Relaxed surfaces of Mn2Ta5S10 (C2221)

Miller indices refer to the conventional cell with roughly a = 16.7 Å, b = 5.8 Å, c = 12.7 Å. A slab's termination, or an adsorbate's site, needn't be the most stable one. Unless it was free, the lattice is the bulk crystal's, which may come from another functional.

A (001) slab (8 Mn, 40 S and 20 Ta atoms), relaxed in r2SCAN+rVV10 with the first 24 atoms held:
68
Lattice="5.7659 0 0 0 16.6812 0 0 0 27.4748" pbc="T T F"
S 1.919 3.331 12.144
S 4.802 11.672 12.144
S 1.891 0.029 12.15
S 4.772 1.639 12.154
S 4.762 5.003 12.169
S 1.928 6.678 12.163
S 4.773 8.37 12.15
S 1.889 9.98 12.154
S 1.879 13.343 12.169
S 4.811 15.019 12.163
Mn 0 3.244 13.737
Mn 0 6.765 13.737
Mn 2.883 11.585 13.737
Mn 2.883 15.105 13.737
S 3.875 0.029 15.324
S 0.994 1.639 15.321
S 3.847 3.331 15.331
S 1.004 5.003 15.306
S 3.838 6.678 15.311
S 0.992 8.37 15.324
S 3.877 9.98 15.321
S 0.964 11.672 15.331
S 3.887 13.343 15.306
S 0.955 15.019 15.311
Mn 2.85 1.668 7.757
Mn 5.733 10.009 7.757
S 4.823 1.664 9.013
S 1.883 3.38 9.014
S 4.776 5.006 9.043
S 1.901 6.674 9.022
S 4.772 8.3 9.023
S 1.94 10.005 9.013
S 4.766 11.72 9.014
S 1.893 13.346 9.043
S 4.784 15.015 9.022
S 1.889 16.64 9.023
Ta 2.862 1.671 10.621
Ta 5.734 3.344 10.582
Ta 2.854 5.024 10.589
Ta 0.008 6.659 10.581
Ta 2.848 8.323 10.592
Ta 5.745 10.012 10.621
Ta 2.851 11.684 10.582
Ta 5.737 13.365 10.589
Ta 2.891 15 10.581
Ta 5.731 16.664 10.592
Ta 0.004 0.014 16.89
Ta 2.885 1.654 16.894
Ta 0.033 3.312 16.896
Ta 2.929 5.005 16.85
Ta 0.027 6.696 16.889
Ta 2.887 8.354 16.89
Ta 0.002 9.994 16.894
Ta 2.916 11.653 16.896
Ta 0.047 13.346 16.85
Ta 2.91 15.037 16.889
S 0.952 5.007 18.442
S 3.835 13.347 18.442
S 0.981 1.666 18.454
S 3.881 3.297 18.463
S 3.88 6.712 18.456
S 0.981 8.337 18.451
S 3.864 10.007 18.454
S 0.999 11.637 18.463
S 0.997 15.053 18.456
S 3.864 16.678 18.451
Mn 2.911 5.006 19.722
Mn 0.028 13.347 19.722

A (001) slab (8 Mn, 40 S and 20 Ta atoms), relaxed in r2SCAN+rVV10 with the first 34 atoms held:
68
Lattice="5.7659 0 0 0 16.6812 0 0 0 25.9065" pbc="T T F"
S 0.955 1.663 10.595
S 3.887 3.338 10.601
S 0.964 5.01 10.576
S 3.877 6.701 10.585
S 0.992 8.311 10.582
S 3.838 10.003 10.595
S 1.004 11.679 10.601
S 3.847 13.35 10.576
S 0.994 15.042 10.585
S 3.875 16.652 10.582
Mn 2.883 1.576 12.169
Mn 2.883 5.097 12.169
Mn 0 9.916 12.169
Mn 0 13.437 12.169
S 4.811 1.663 13.743
S 1.879 3.338 13.737
S 1.928 10.003 13.743
S 4.762 11.679 13.737
S 4.802 5.01 13.762
S 1.889 6.701 13.753
S 4.773 8.311 13.756
S 1.919 13.35 13.762
S 4.772 15.042 13.753
S 1.891 16.652 13.756
Ta 5.747 0 15.313
Ta 2.874 1.664 15.317
Ta 5.729 3.328 15.302
Ta 2.847 5.013 15.323
Ta 5.757 6.677 15.309
Ta 2.864 8.341 15.313
Ta 5.757 10.005 15.317
Ta 2.847 11.668 15.302
Ta 5.729 13.353 15.323
Ta 2.874 15.017 15.309
S 3.861 0.003 7.479
S 0.983 1.666 7.474
S 3.875 3.333 7.495
S 0.982 5.005 7.469
S 3.859 6.673 7.478
S 0.978 8.344 7.479
S 3.866 10.007 7.474
S 0.992 11.674 7.495
S 3.865 13.346 7.469
S 0.976 15.013 7.478
Ta 0.023 0.006 9.016
Ta 2.891 1.667 9.01
Ta 0.05 3.335 9.017
Ta 2.894 5.003 9.002
Ta 0.021 6.67 9.011
Ta 2.906 8.347 9.016
Ta 0.008 10.008 9.01
Ta 2.933 11.675 9.017
Ta 0.011 13.344 9.002
Ta 2.904 15.01 9.011
S 4.744 5.004 16.843
S 1.861 13.345 16.843
S 4.786 1.671 16.911
S 1.915 3.333 16.871
S 1.925 6.676 16.893
S 4.79 8.337 16.908
S 1.904 10.011 16.911
S 4.798 11.674 16.871
S 4.808 15.017 16.893
S 1.907 16.677 16.908
Mn 0.011 3.467 18.395
Mn 0.008 6.538 18.398
Mn 2.894 11.808 18.395
Mn 2.89 14.879 18.398
